Relaxed structures from a DFT study of an interstitial O2 molecule in amorphous In-Ga-Zn oxide (In:Ga:Zn = 2:1:3)

They can include metastable forms and reference structures, such as a clean host or a free molecule. Learned potentials proposed many of the starting structures, and made any amorphous part.

A periodic cell (Ga12In24O92Zn36, charge -2), relaxed in HSE06:
164
Lattice="12.759 0 0 0 12.759 0 0 0 12.759" pbc="T T T"
Zn 4.535 3.388 0.08
O 3.148 2.063 0.17
O 7.235 4.578 0.209
Zn 9.175 0.262 0.425
O 5.574 0.452 0.511
O 9.955 3.614 0.547
O 3.367 4.899 0.466
Zn 10.536 5.496 0.609
Ga 12.099 9.192 0.602
Zn 1.259 11.596 0.63
Zn 11.579 2.647 0.799
O 5.748 6.971 0.774
Ga 8.259 3.223 0.876
O 10.892 10.597 0.895
Zn 6.499 11.52 1.048
In 1.319 5.089 1.081
O 0.904 9.818 1.224
O 5.356 9.938 1.312
Zn 1.717 1.909 1.486
O 11.476 7.781 1.534
Zn 2.207 8.525 1.541
O 12.097 4.652 1.571
Zn 6.156 5.207 1.738
Zn 9.531 8.025 1.742
O 5.306 3.352 1.927
O 9.201 6.17 1.864
O 1.133 0.166 1.984
Zn 5.945 8.315 2.169
O 9.168 12.478 2.245
O 1.674 6.784 2.32
In 5.734 1.326 2.442
O 7.964 2.329 2.47
O 1.707 3.591 2.572
Ga 10.189 11.012 2.554
O 11.469 1.979 2.745
Zn 4.37 10.633 2.817
Zn 12.545 7.316 3.018
O 9.297 9.482 2.974
O 5.867 11.954 2.981
Zn 9.66 1.375 3.084
O 3.701 1.461 3.134
In 3.66 3.641 3.196
O 3.438 8.67 3.171
O 4.383 5.668 3.327
Zn 12.661 0.523 3.406
In 11.758 4.032 3.516
O 7.159 5.023 3.478
Ga 8.864 5.736 3.548
Ga 3.046 6.863 3.562
O 6.703 8.089 3.843
O 2.913 11.236 3.822
O 11.342 11.632 3.91
O 0.311 8.89 4.101
Ga 2.887 0.257 4.239
O 12.339 5.902 4.248
O 9.671 4.26 4.43
Zn 6.02 6.311 4.383
O 6.307 1.475 4.488
In 7.801 3.049 4.523
O 9.274 6.972 4.815
In 8.478 8.901 4.829
In 2.184 9.52 4.808
O 1.298 0.948 4.896
Ga 12.017 10.114 4.933
O 9.35 1.401 5.047
In 6.215 12.156 5.027
O 8.048 11.071 5.17
O 12.312 3.199 5.284
O 3.449 3.486 5.345
O 2.477 6.951 5.287
In 9.814 12.091 5.648
O 4.105 0.167 5.72
O 10.436 9.853 5.795
In 1.466 3.102 5.876
O 6.438 3.675 5.925
O 0.592 10.889 5.916
In 0.535 6.384 5.982
In 5.016 2.171 6.053
Zn 10.871 2.192 6.058
Zn 9.916 5.691 6.118
O 5.408 6.512 6.153
O 5.516 10.306 6.241
Zn 3.593 5.589 6.452
Zn 0.656 0.027 6.57
O 11.432 0.31 6.632
Zn 5.669 8.363 6.622
O 2.831 9.611 6.744
O 7.756 8.615 6.869
O 1.739 4.972 7.053
O 11.535 5.786 7.088
O 0.075 8.189 7.072
O 6.58 12.662 7.055
Zn 6.516 5.109 7.189
In 3.918 11.336 7.212
In 7.412 10.719 7.3
O 8.504 5.486 7.521
O 0.968 2.073 7.603
O 9.355 11.472 7.739
Zn 10.482 9.802 7.789
In 1.022 9.911 7.808
O 10.678 2.813 7.885
O 2.065 12.218 7.994
O 4.549 1.913 8.08
O 4.542 5.167 8.197
Ga 11.827 7.152 8.245
Zn 8.377 7.343 8.277
O 7.444 2.724 8.468
Zn 9.164 3.845 8.475
Zn 6.38 1.034 8.579
O 5.199 8.155 8.565
In 10.869 12.708 8.644
In 2.607 1.431 8.736
Ga 12.298 2.709 8.742
O 10.305 8.079 8.723
O 11.959 10.811 8.673
O 6.66 3.876 8.869
Zn 1.684 5.008 9.124
Ga 4.598 6.611 9.296
O 7.141 10.206 9.281
O 4.168 10.934 9.269
Zn 4.644 3.514 9.38
O 0.268 6.672 9.503
Ga 5.422 9.666 9.62
O 12.225 1.115 9.664
O 2.723 3.363 9.782
O 1.548 9.57 9.81
O 9.338 0.566 9.926
O 0.105 3.982 9.852
O 6.455 0.123 10.229
O 2.992 6.555 10.193
O 8.135 7.094 10.215
O 9.091 3.657 10.436
In 2.303 11.41 10.378
In 8.137 11.661 10.367
O 2.702 0.669 10.63
Zn 11.926 10.503 10.626
O 9.855 10.273 10.707
O 5.631 6.071 10.836
In 7.181 4.46 10.9
Zn 12.21 5.405 10.931
In 10 7.96 10.897
In 1.311 7.806 10.955
Ga 9.479 2.006 11.106
O 5.518 3.084 11.193
O 5.504 9.03 11.324
Zn 1.995 2.612 11.398
Zn 12.47 0.775 11.567
Zn 6.319 1.335 11.649
O 10.617 6.142 11.576
O 12.081 8.768 11.551
O 0.403 11.727 11.55
In 6.935 7.605 11.829
O 0.899 6.075 12.104
In 3.968 6.484 12.172
O 10.668 1.149 12.292
Zn 3.781 0.355 12.406
O 8.074 1.79 12.393
O 3.095 11.318 12.405
O 2.905 8.238 12.502
Zn 4.183 9.748 12.511
O 7.967 11.569 12.537
O 0.482 2.31 12.583
Zn 9.319 10.218 12.594
O 8.698 8.389 12.695
